Relaxed surfaces of GeSi11C12 (P3m1)

Miller indices refer to the conventional cell with roughly a = 6.2 Å, c = 7.6 Å. A slab's termination, or an adsorbate's site, needn't be the most stable one. Unless it was free, the lattice is the bulk crystal's, which may come from another functional.

A (11-20) slab (48 C, 4 Ge and 44 Si atoms), relaxed in r2SCAN+rVV10 with the first 48 atoms held:
96
Lattice="7.5681 0 0 0 10.7031 0 0 0 24.7588" pbc="T T F"
C 1.889 0.001 10.04
Si 5.058 1.784 10.04
C 6.944 1.784 10.04
Si 2.536 3.561 10.04
C 4.424 3.563 10.04
Ge 0.001 5.352 10.04
C 1.962 5.352 10.04
Si 5.035 7.144 10.04
C 6.914 7.187 10.04
Si 2.512 8.919 10.04
C 4.392 8.919 10.04
Si 7.566 10.701 10.04
C 6.914 9.785 11.54
Si 2.536 0.895 11.579
C 4.424 0.894 11.58
C 1.889 2.675 11.583
Si 7.566 2.677 11.587
C 6.914 4.434 11.629
Si 5.035 4.455 11.592
Si 2.536 6.247 11.59
C 4.424 6.246 11.589
C 1.889 8.027 11.586
Si 7.566 8.028 11.583
Si 5.035 9.807 11.577
Ge 0.001 0 13.129
C 1.962 0 13.129
Si 5.035 1.793 13.129
C 6.914 1.836 13.129
Si 2.512 3.568 13.129
C 4.392 3.568 13.129
Si 7.566 5.349 13.129
C 1.889 5.353 13.129
Si 5.058 7.135 13.129
C 6.944 7.135 13.129
Si 2.536 8.912 13.129
C 4.424 8.914 13.129
C 6.914 4.434 14.629
Si 2.536 0.895 14.68
C 4.424 0.894 14.679
C 1.889 2.675 14.675
Si 7.566 2.677 14.672
Si 5.035 4.455 14.667
Si 2.536 6.247 14.668
C 4.424 6.246 14.67
C 1.889 8.027 14.673
Si 7.566 8.028 14.676
Si 5.035 9.807 14.682
C 6.914 9.785 14.719
C 6.891 1.818 6.915
C 1.951 10.679 6.936
C 4.357 3.532 6.967
C 1.862 5.317 6.985
C 6.922 7.1 6.976
C 4.408 8.873 6.978
Ge 0.106 0.145 7.109
Si 5.14 1.959 7.187
Si 2.617 3.728 7.198
Si 0.114 5.513 7.181
Si 5.177 7.295 7.202
Si 2.663 9.074 7.197
Si 2.526 0.883 8.445
Si 7.554 2.658 8.428
Si 5.022 4.444 8.43
C 6.888 4.398 8.408
Si 2.529 6.238 8.439
Si 7.56 8.022 8.445
C 4.403 0.863 8.481
C 1.862 2.64 8.48
C 4.402 6.214 8.475
C 1.869 7.998 8.476
Si 5.035 9.797 8.453
C 6.901 9.763 8.507
C 6.922 1.753 16.231
C 4.402 3.535 16.232
C 1.936 5.319 16.244
C 4.38 8.892 16.243
C 1.866 10.67 16.234
Si 5.048 1.776 16.269
Si 2.529 3.549 16.269
Ge 7.56 5.338 16.294
Si 5.03 7.134 16.273
C 6.895 7.162 16.251
Si 2.508 8.909 16.27
Si 7.558 10.694 16.279
Si 2.64 1.056 17.511
Si 0.11 2.813 17.542
Si 5.149 4.606 17.543
Si 2.661 6.418 17.527
Si 0.115 8.217 17.536
Si 5.159 9.979 17.521
C 4.388 0.857 17.733
C 1.868 2.635 17.736
C 4.406 6.21 17.748
C 1.861 7.989 17.743
C 6.91 9.795 17.763
C 6.876 4.361 17.854

A (01-12) slab (48 C, 4 Ge and 44 Si atoms), relaxed in r2SCAN+rVV10 with the first 48 atoms held:
96
Lattice="6.1794 0 0 0 13.1085 0 0 0 24.7777" pbc="T T F"
Si 3.09 0.007 10.045
Si 0 8.741 10.04
C 1.549 12.024 10.049
C 4.63 12.024 10.049
Si 0 0.001 10.068
C 1.5 3.243 10.059
C 4.679 3.243 10.059
Si 0 4.366 10.056
Ge 3.09 4.37 10.054
C 1.544 7.645 10.057
C 4.636 7.645 10.057
Si 3.09 8.733 10.064
C 0 9.872 11.543
C 0 1.079 11.618
C 3.09 1.094 11.589
Si 1.537 2.175 11.606
Si 4.642 2.175 11.606
C 0 5.466 11.594
C 3.09 5.491 11.648
Si 1.547 6.554 11.602
Si 4.633 6.554 11.602
C 3.09 9.831 11.603
Si 1.551 10.935 11.59
Si 4.629 10.935 11.59
Si 3.09 0.002 13.129
C 1.541 3.285 13.138
C 4.639 3.285 13.138
Si 0 4.377 13.134
C 1.59 7.612 13.148
C 4.59 7.612 13.148
Ge 0 8.739 13.144
Si 3.09 8.736 13.145
C 1.546 12.014 13.146
C 4.633 12.014 13.146
Si 3.09 4.371 13.158
Si 0 13.102 13.153
C 3.09 1.133 14.632
C 0 1.092 14.692
Si 1.539 2.196 14.68
Si 4.64 2.196 14.68
C 3.09 5.449 14.708
C 0 5.463 14.679
Si 1.553 6.545 14.695
Si 4.627 6.545 14.695
C 3.09 9.835 14.684
C 0 9.861 14.738
Si 1.543 10.923 14.692
Si 4.637 10.923 14.692
C 1.591 11.983 6.945
C 4.588 11.983 6.945
C 1.543 3.326 6.999
C 4.636 3.326 6.999
C 1.541 7.719 6.978
C 4.639 7.719 6.978
Ge 0 12.906 7.141
Si 0 4.174 7.218
Si 3.09 4.174 7.196
Si 0 8.567 7.196
Si 3.09 8.555 7.21
Si 3.09 12.887 7.203
C 3.09 5.548 8.419
Si 1.538 6.587 8.441
Si 4.641 6.587 8.441
C 0 1.144 8.524
C 3.09 1.126 8.476
Si 1.539 2.192 8.458
Si 4.64 2.192 8.458
C 0 5.508 8.491
C 0 9.876 8.491
C 3.09 9.861 8.513
Si 1.551 10.927 8.465
Si 4.629 10.927 8.465
C 1.543 3.316 16.245
C 4.637 3.316 16.245
C 1.546 7.683 16.249
C 4.633 7.683 16.249
Si 0 0.017 16.297
Ge 3.09 0.024 16.309
Si 0 4.382 16.271
Si 3.09 4.374 16.29
Si 0 8.745 16.298
Si 3.09 8.751 16.279
C 1.501 12.022 16.27
C 4.679 12.022 16.27
Si 1.546 6.351 17.529
Si 4.634 6.351 17.529
Si 1.534 10.697 17.549
Si 4.645 10.697 17.549
Si 1.538 2.014 17.556
Si 4.641 2.014 17.556
C 0 5.506 17.743
C 0 1.149 17.756
C 3.09 5.507 17.756
C 0 9.841 17.789
C 3.09 9.871 17.754
C 3.09 1.217 17.866

A (10-11) slab (36 C, 3 Ge and 33 Si atoms), relaxed in r2SCAN+rVV10 with the first 24 atoms held:
72
Lattice="6.1794 0 0 3.0897 9.269 0 0 0 25.9363" pbc="T T F"
C 6.179 1.55 11.336
C 6.179 4.631 11.332
C 3.09 7.734 11.334
C 6.179 7.706 11.319
C 3.09 1.496 11.362
C 3.09 4.691 11.373
Si 1.547 1.542 12.424
Si 4.633 1.542 12.424
Si 4.64 4.644 12.436
Si 7.718 4.644 12.436
Si 4.642 7.718 12.415
Si 7.717 7.718 12.415
C 1.544 3.088 13.515
C 4.636 3.088 13.515
C 4.639 6.185 13.525
C 7.72 6.185 13.525
C 4.679 9.265 13.483
C 7.679 9.265 13.483
Ge 0 0 14.61
Si 3.09 -0.001 14.606
Si 3.09 3.081 14.603
Si 6.179 3.105 14.612
Si 3.09 6.166 14.611
Si 6.179 6.189 14.617
C 3.09 0.687 7.191
C 6.179 2.395 7.16
C 6.179 3.783 7.158
C 3.09 5.492 7.187
C 3.09 6.878 7.196
C 6.179 8.571 7.198
Si 1.538 1.54 7.967
Si 4.642 1.54 7.967
Si 4.641 4.64 7.963
Si 7.718 4.64 7.963
Si 4.634 7.724 7.992
Si 7.725 7.724 7.992
C 1.441 0.003 9.139
C 4.739 0.003 9.139
C 1.607 3.092 9.094
C 4.573 3.092 9.094
C 4.737 6.174 9.135
C 7.622 6.174 9.135
Si 6.179 3.09 10.188
Si 3.09 6.193 10.203
Si 6.179 9.255 10.2
Si 6.179 0.007 10.28
Ge 3.09 3.095 10.283
Si 6.179 6.169 10.271
C 3.09 1.525 15.668
C 6.179 1.599 15.713
C 3.09 4.623 15.674
C 6.179 4.661 15.673
C 3.09 7.669 15.795
C 6.179 7.728 15.764
Si 4.651 4.629 16.748
Si 7.708 4.629 16.748
Si 1.564 1.565 16.751
Si 4.615 1.565 16.751
Si 4.633 7.709 16.895
Si 7.726 7.709 16.895
C 1.548 3.094 17.781
C 4.631 3.094 17.781
C 1.559 0.052 17.941
C 4.62 0.052 17.941
C 4.632 6.123 17.946
C 7.727 6.123 17.946
Si 6.179 0.648 18.722
Si 3.09 5.524 18.716
Si 3.09 3.068 18.894
Si 6.179 3.092 18.905
Si 3.09 0.249 19.169
Ge 6.179 5.923 19.345

A (01-12) slab (48 C, 4 Ge and 44 Si atoms), relaxed in r2SCAN+rVV10 with the first 48 atoms held:
96
Lattice="6.1794 0 0 0 13.1085 0 0 0 24.7845" pbc="T T F"
C 3.09 5.502 10.04
C 0 1.121 10.145
C 3.09 1.096 10.091
Si 1.543 2.184 10.099
Si 4.637 2.184 10.099
C 0 5.461 10.1
Si 1.539 6.565 10.088
Si 4.64 6.565 10.088
C 0 9.833 10.086
C 3.09 9.818 10.115
Si 1.553 10.914 10.103
Si 4.627 10.914 10.103
Si 3.09 0.007 11.631
C 1.5 3.243 11.645
C 4.679 3.243 11.645
Si 0 4.366 11.642
Ge 3.09 4.37 11.641
C 1.544 7.645 11.644
C 4.636 7.645 11.644
Si 0 8.741 11.626
C 1.549 12.024 11.635
C 4.63 12.024 11.635
Si 0 0.001 11.655
Si 3.09 8.733 11.65
C 0 9.872 13.129
C 0 1.079 13.205
C 3.09 1.094 13.176
Si 1.537 2.175 13.192
Si 4.642 2.175 13.192
C 0 5.466 13.181
C 3.09 5.491 13.235
Si 1.547 6.554 13.189
Si 4.633 6.554 13.189
C 3.09 9.831 13.19
Si 1.551 10.935 13.177
Si 4.629 10.935 13.177
Si 3.09 0.002 14.716
C 1.541 3.285 14.725
C 4.639 3.285 14.725
Si 0 4.377 14.721
Si 3.09 4.371 14.745
C 1.59 7.612 14.735
C 4.59 7.612 14.735
Ge 0 8.739 14.731
Si 3.09 8.736 14.732
C 1.546 12.014 14.733
C 4.633 12.014 14.733
Si 0 13.102 14.74
C 0 1.207 6.932
C 3.09 1.149 7.037
C 0 5.512 7.036
C 3.09 5.514 7.017
C 3.09 9.831 7.013
C 0 9.876 7.016
Si 1.549 2.012 7.235
Si 4.63 2.012 7.235
Si 1.545 6.357 7.25
Si 4.634 6.357 7.25
Si 1.557 10.692 7.24
Si 4.622 10.692 7.24
Ge 0 0.006 8.483
Si 3.09 0.012 8.492
C 1.546 3.321 8.541
C 4.633 3.321 8.541
Si 0 4.384 8.505
Si 3.09 4.388 8.489
C 1.539 7.689 8.531
C 4.64 7.689 8.531
Si 3.09 8.742 8.509
Si 0 8.756 8.492
C 1.595 12.01 8.522
C 4.584 12.01 8.522
C 3.09 1.171 16.239
C 0 1.127 16.298
Si 1.54 2.206 16.313
Si 4.64 2.206 16.313
C 0 5.497 16.293
C 3.09 5.484 16.315
Si 1.552 6.554 16.336
Si 4.628 6.554 16.336
C 3.09 9.873 16.295
Si 1.55 10.945 16.344
Si 4.629 10.945 16.344
C 0 9.91 16.359
Si 0 4.162 17.571
Si 3.09 4.152 17.581
Si 0 8.544 17.59
Si 3.09 8.542 17.573
Si 0 12.906 17.587
Ge 3.09 12.957 17.649
C 1.542 3.311 17.798
C 4.638 3.311 17.798
C 1.545 7.694 17.789
C 4.634 7.694 17.789
C 1.508 12.021 17.848
C 4.671 12.021 17.848

A (11-20) slab (72 C, 6 Ge and 66 Si atoms), relaxed in r2SCAN+rVV10 with the first 48 atoms held:
144
Lattice="7.5681 0 0 0 10.7031 0 0 0 30.9383" pbc="T T F"
Ge 0.001 0 13.129
C 1.962 0 13.129
Si 5.035 1.793 13.129
C 6.914 1.836 13.129
Si 2.512 3.568 13.129
C 4.392 3.568 13.129
Si 7.566 5.349 13.129
C 1.889 5.353 13.129
Si 5.058 7.135 13.129
C 6.944 7.135 13.129
Si 2.536 8.912 13.129
C 4.424 8.914 13.129
C 6.914 4.434 14.629
Si 2.536 0.895 14.68
C 4.424 0.894 14.679
C 1.889 2.675 14.675
Si 7.566 2.677 14.672
Si 5.035 4.455 14.667
Si 2.536 6.247 14.668
C 4.424 6.246 14.67
C 1.889 8.027 14.673
Si 7.566 8.028 14.676
Si 5.035 9.807 14.682
C 6.914 9.785 14.719
C 1.889 0.001 16.219
Si 5.058 1.784 16.219
C 6.944 1.784 16.219
Si 2.536 3.561 16.219
C 4.424 3.563 16.219
Ge 0.001 5.352 16.219
C 1.962 5.352 16.219
Si 5.035 7.144 16.219
C 6.914 7.187 16.219
Si 2.512 8.919 16.219
C 4.392 8.919 16.219
Si 7.566 10.701 16.219
C 6.914 9.785 17.719
Si 2.536 0.895 17.758
C 4.424 0.894 17.76
C 1.889 2.675 17.763
Si 7.566 2.677 17.766
C 6.914 4.434 17.809
Si 5.035 4.455 17.772
Si 2.536 6.247 17.77
C 4.424 6.246 17.768
C 1.889 8.027 17.765
Si 7.566 8.028 17.762
Si 5.035 9.807 17.756
C 6.894 1.824 6.912
C 1.956 10.686 6.937
C 4.36 3.538 6.969
C 1.867 5.325 6.987
C 6.926 7.108 6.976
C 4.412 8.88 6.982
Ge 0.11 0.152 7.108
Si 5.144 1.965 7.191
Si 2.62 3.735 7.204
Si 0.119 5.521 7.181
Si 5.181 7.302 7.209
Si 2.667 9.081 7.204
Si 2.531 0.891 8.443
Si 7.558 2.665 8.422
C 6.891 4.405 8.406
Si 5.026 4.451 8.43
Si 2.535 6.246 8.441
Si 7.566 8.031 8.444
C 4.408 0.87 8.487
C 1.865 2.647 8.486
C 4.407 6.222 8.484
C 1.875 8.007 8.484
Si 5.041 9.805 8.454
C 6.906 9.771 8.507
Si 0.004 0.007 10.04
C 1.895 0.009 10.036
C 6.946 1.791 10.029
C 4.427 3.568 10.037
Ge 0.002 5.354 10.04
C 1.966 5.358 10.037
C 6.92 7.196 10.034
C 4.399 8.928 10.041
Si 5.06 1.789 10.054
Si 2.538 3.565 10.055
Si 5.039 7.151 10.057
Si 2.518 8.928 10.056
C 6.914 9.784 11.533
Si 2.534 0.892 11.574
C 4.421 0.892 11.582
C 1.886 2.672 11.585
Si 7.562 2.672 11.578
C 6.912 4.431 11.624
Si 5.031 4.451 11.587
Si 2.533 6.244 11.588
C 4.421 6.243 11.59
C 1.888 8.024 11.587
Si 7.565 8.026 11.578
Si 5.034 9.805 11.574
Si 5.033 1.791 19.31
C 6.912 1.833 19.308
Si 2.51 3.565 19.311
C 4.391 3.566 19.308
C 1.887 5.35 19.31
Si 7.563 5.346 19.321
Si 5.055 7.132 19.314
C 6.942 7.133 19.313
Si 2.535 8.909 19.312
C 4.423 8.911 19.309
C 1.958 10.699 19.307
Ge 7.566 10.699 19.317
Si 2.541 0.902 20.841
Si 0.001 2.684 20.839
C 6.918 4.443 20.829
Si 5.038 4.462 20.833
Si 2.537 6.252 20.837
Si 5.04 9.813 20.849
C 4.429 0.901 20.855
C 1.892 2.682 20.852
C 4.428 6.253 20.854
Si 0.005 8.03 20.851
C 1.898 8.033 20.855
C 6.921 9.789 20.914
Si 5.053 1.783 22.445
C 6.926 1.759 22.404
C 4.404 3.542 22.404
Si 2.533 3.555 22.446
C 1.939 5.325 22.42
C 6.901 7.168 22.432
C 4.386 8.899 22.418
C 1.873 10.678 22.406
Si 7.565 0 22.463
Ge 7.564 5.346 22.485
Si 5.036 7.142 22.454
Si 2.515 8.918 22.45
Si 2.645 1.063 23.683
Si 0.113 2.817 23.718
Si 5.15 4.609 23.719
Si 2.667 6.425 23.703
Si 0.12 8.225 23.715
Si 5.165 9.987 23.696
C 4.393 0.865 23.909
C 1.872 2.641 23.911
C 4.41 6.216 23.926
C 1.867 7.996 23.921
C 6.915 9.803 23.946
C 6.876 4.363 24.039

A (01-12) slab (72 C, 6 Ge and 66 Si atoms), relaxed in r2SCAN+rVV10 with the first 48 atoms held:
144
Lattice="6.1794 0 0 0 13.1085 0 0 0 30.957" pbc="T T F"
Si 3.09 0.002 13.129
C 1.541 3.285 13.138
C 4.639 3.285 13.138
Si 0 4.377 13.134
C 1.59 7.612 13.148
C 4.59 7.612 13.148
Ge 0 8.739 13.144
Si 3.09 8.736 13.145
C 1.546 12.014 13.146
C 4.633 12.014 13.146
Si 3.09 4.371 13.158
Si 0 13.102 13.153
C 3.09 1.133 14.632
C 0 1.092 14.692
Si 1.539 2.196 14.68
Si 4.64 2.196 14.68
C 3.09 5.449 14.708
C 0 5.463 14.679
Si 1.553 6.545 14.695
Si 4.627 6.545 14.695
C 3.09 9.835 14.684
C 0 9.861 14.738
Si 1.543 10.923 14.692
Si 4.637 10.923 14.692
Ge 3.09 0 16.234
C 1.544 3.275 16.236
C 4.636 3.275 16.236
Si 0 4.372 16.219
Si 3.09 4.363 16.243
C 1.549 7.654 16.228
C 4.63 7.654 16.228
Si 0 8.74 16.248
Si 3.09 8.746 16.224
C 1.5 11.982 16.238
C 4.679 11.982 16.238
Si 0 13.105 16.235
C 0 5.502 17.722
C 0 1.096 17.774
C 3.09 1.122 17.828
Si 1.547 2.184 17.782
Si 4.633 2.184 17.782
C 3.09 5.462 17.782
Si 1.551 6.565 17.77
Si 4.629 6.565 17.77
C 0 9.819 17.797
C 3.09 9.833 17.769
Si 1.537 10.914 17.785
Si 4.642 10.914 17.785
C 1.592 11.969 6.946
C 4.588 11.969 6.946
C 1.543 3.32 6.998
C 4.636 3.32 6.998
C 1.541 7.714 6.981
C 4.639 7.714 6.981
Ge 0 12.892 7.142
Si 0 4.168 7.221
Si 3.09 4.168 7.197
Si 3.09 8.549 7.217
Si 0 8.561 7.204
Si 3.09 12.873 7.206
C 3.09 5.541 8.422
Si 1.538 6.58 8.442
Si 4.642 6.58 8.442
C 0 1.132 8.522
C 3.09 1.113 8.477
Si 1.539 2.179 8.451
Si 4.64 2.179 8.451
C 0 5.501 8.496
C 0 9.867 8.503
C 3.09 9.852 8.522
Si 1.551 10.917 8.468
Si 4.629 10.917 8.468
C 1.499 3.228 10.048
C 4.68 3.228 10.048
C 1.549 12.018 10.047
C 4.63 12.018 10.047
Si 3.09 0 10.057
Si 0 4.358 10.064
Ge 3.09 4.361 10.058
C 1.545 7.638 10.056
C 4.635 7.638 10.056
Si 0 8.735 10.059
Si 3.09 8.729 10.079
Si 0 13.101 10.073
C 0 9.877 11.546
C 0 1.083 11.613
C 3.09 1.099 11.588
Si 1.537 2.179 11.601
Si 4.642 2.179 11.601
C 0 5.467 11.592
C 3.09 5.492 11.644
Si 1.547 6.558 11.597
Si 4.632 6.558 11.597
C 3.09 9.836 11.605
Si 1.551 10.939 11.587
Si 4.629 10.939 11.587
Si 0 0.008 19.316
Si 3.09 0.002 19.337
C 1.589 3.25 19.326
C 4.591 3.25 19.326
Ge 0 4.379 19.329
Si 3.09 4.373 19.33
C 1.546 7.648 19.331
C 4.633 7.648 19.331
Si 0 8.737 19.339
Si 3.09 8.746 19.32
C 1.541 12.024 19.315
C 4.639 12.024 19.315
C 3.09 9.864 20.828
Si 1.538 10.926 20.846
Si 4.642 10.926 20.846
C 0 1.086 20.858
C 3.09 1.07 20.88
Si 1.553 2.164 20.853
Si 4.627 2.164 20.853
C 0 5.487 20.929
C 3.09 5.456 20.874
Si 1.546 6.553 20.87
Si 4.633 6.553 20.87
C 0 9.82 20.878
Si 0 0.005 22.447
C 1.546 3.3 22.418
C 4.633 3.3 22.418
C 1.542 12.048 22.414
C 4.637 12.048 22.414
Si 0 4.361 22.477
Si 3.09 4.366 22.459
C 1.502 7.646 22.455
C 4.678 7.646 22.455
Si 0 8.749 22.484
Ge 3.09 8.757 22.501
Si 3.09 13.105 22.463
Si 1.546 1.971 23.7
Si 4.634 1.971 23.7
Si 1.534 6.315 23.728
Si 4.646 6.315 23.728
Si 1.538 10.753 23.732
Si 4.642 10.753 23.732
C 0 1.126 23.92
C 3.09 1.127 23.93
C 3.09 5.488 23.933
C 0 9.888 23.938
C 0 5.457 23.969
C 3.09 9.958 24.05

A (01-12) slab (72 C, 6 Ge and 66 Si atoms), relaxed in r2SCAN+rVV10 with the first 48 atoms held:
144
Lattice="6.1794 0 0 0 13.1085 0 0 0 30.9639" pbc="T T F"
C 0 9.872 13.129
C 0 1.079 13.205
C 3.09 1.094 13.176
Si 1.537 2.175 13.192
Si 4.642 2.175 13.192
C 0 5.466 13.181
C 3.09 5.491 13.235
Si 1.547 6.554 13.189
Si 4.633 6.554 13.189
C 3.09 9.831 13.19
Si 1.551 10.935 13.177
Si 4.629 10.935 13.177
Si 3.09 0.002 14.716
C 1.541 3.285 14.725
C 4.639 3.285 14.725
Si 0 4.377 14.721
Si 3.09 4.371 14.745
C 1.59 7.612 14.735
C 4.59 7.612 14.735
Ge 0 8.739 14.731
Si 3.09 8.736 14.732
C 1.546 12.014 14.733
C 4.633 12.014 14.733
Si 0 13.102 14.74
C 3.09 1.133 16.219
C 0 1.092 16.279
Si 1.539 2.196 16.267
Si 4.64 2.196 16.267
C 3.09 5.449 16.295
C 0 5.463 16.266
Si 1.553 6.545 16.282
Si 4.627 6.545 16.282
C 3.09 9.835 16.271
C 0 9.861 16.325
Si 1.543 10.923 16.279
Si 4.637 10.923 16.279
Ge 3.09 0 17.821
C 1.544 3.275 17.823
C 4.636 3.275 17.823
Si 0 4.372 17.806
Si 3.09 4.363 17.83
C 1.549 7.654 17.815
C 4.63 7.654 17.815
Si 0 8.74 17.835
Si 3.09 8.746 17.811
C 1.5 11.982 17.825
C 4.679 11.982 17.825
Si 0 13.105 17.822
C 0 1.207 6.929
C 3.09 1.148 7.035
C 0 5.504 7.04
C 3.09 5.507 7.023
C 3.09 9.817 7.011
C 0 9.862 7.017
Si 1.55 2.011 7.238
Si 4.63 2.011 7.238
Si 1.558 10.678 7.24
Si 4.622 10.678 7.24
Si 1.545 6.349 7.259
Si 4.635 6.349 7.259
Si 3.09 0.004 8.485
C 1.547 3.316 8.549
C 4.633 3.316 8.549
Si 0 4.378 8.509
Si 3.09 4.383 8.495
C 1.539 7.678 8.542
C 4.641 7.678 8.542
Si 0 8.745 8.495
Si 3.09 8.729 8.507
C 1.595 12.001 8.518
C 4.584 12.001 8.518
Ge 0 13.103 8.468
C 3.09 5.497 10.047
C 0 1.107 10.124
C 3.09 1.085 10.084
Si 1.542 2.176 10.108
Si 4.637 2.176 10.108
C 0 5.455 10.104
Si 1.538 6.558 10.11
Si 4.642 6.558 10.11
C 0 9.826 10.083
C 3.09 9.812 10.101
Si 1.552 10.909 10.108
Si 4.627 10.909 10.108
Si 0 0.005 11.644
Si 3.09 0.012 11.625
C 1.5 3.243 11.645
C 4.68 3.243 11.645
Si 0 4.367 11.639
Ge 3.09 4.37 11.641
C 1.544 7.652 11.646
C 4.636 7.652 11.646
Si 0 8.748 11.624
Si 3.09 8.74 11.644
C 1.549 12.027 11.631
C 4.63 12.027 11.631
C 0 5.508 19.312
C 0 1.102 19.361
C 3.09 1.128 19.414
Si 1.546 2.191 19.374
Si 4.634 2.191 19.374
C 3.09 5.464 19.371
Si 1.552 6.57 19.364
Si 4.628 6.57 19.364
C 0 9.82 19.384
C 3.09 9.835 19.357
Si 1.537 10.916 19.373
Si 4.643 10.916 19.373
Si 0 -0.001 20.886
C 1.588 3.236 20.922
C 4.591 3.236 20.922
Ge 0 4.372 20.907
Si 3.09 4.361 20.903
C 1.548 7.635 20.921
C 4.632 7.635 20.921
Si 0 8.721 20.907
Si 3.09 8.732 20.889
C 1.54 12.015 20.9
C 4.64 12.015 20.9
Si 3.09 13.102 20.906
C 3.09 9.903 22.412
C 0 1.117 22.465
C 3.09 1.103 22.485
Si 1.551 2.174 22.515
Si 4.628 2.174 22.515
C 0 5.533 22.542
C 3.09 5.495 22.475
Si 1.551 6.568 22.531
Si 4.629 6.568 22.531
C 0 9.857 22.468
Si 1.539 10.936 22.488
Si 4.64 10.936 22.488
Si 0 12.892 23.743
Si 0 4.163 23.77
Si 3.09 4.161 23.75
Si 0 8.534 23.762
Ge 3.09 8.584 23.826
Si 3.09 12.881 23.752
C 1.545 3.313 23.969
C 4.634 3.313 23.969
C 1.508 7.649 24.03
C 4.671 7.649 24.03
C 1.542 12.041 23.972
C 4.638 12.041 23.972
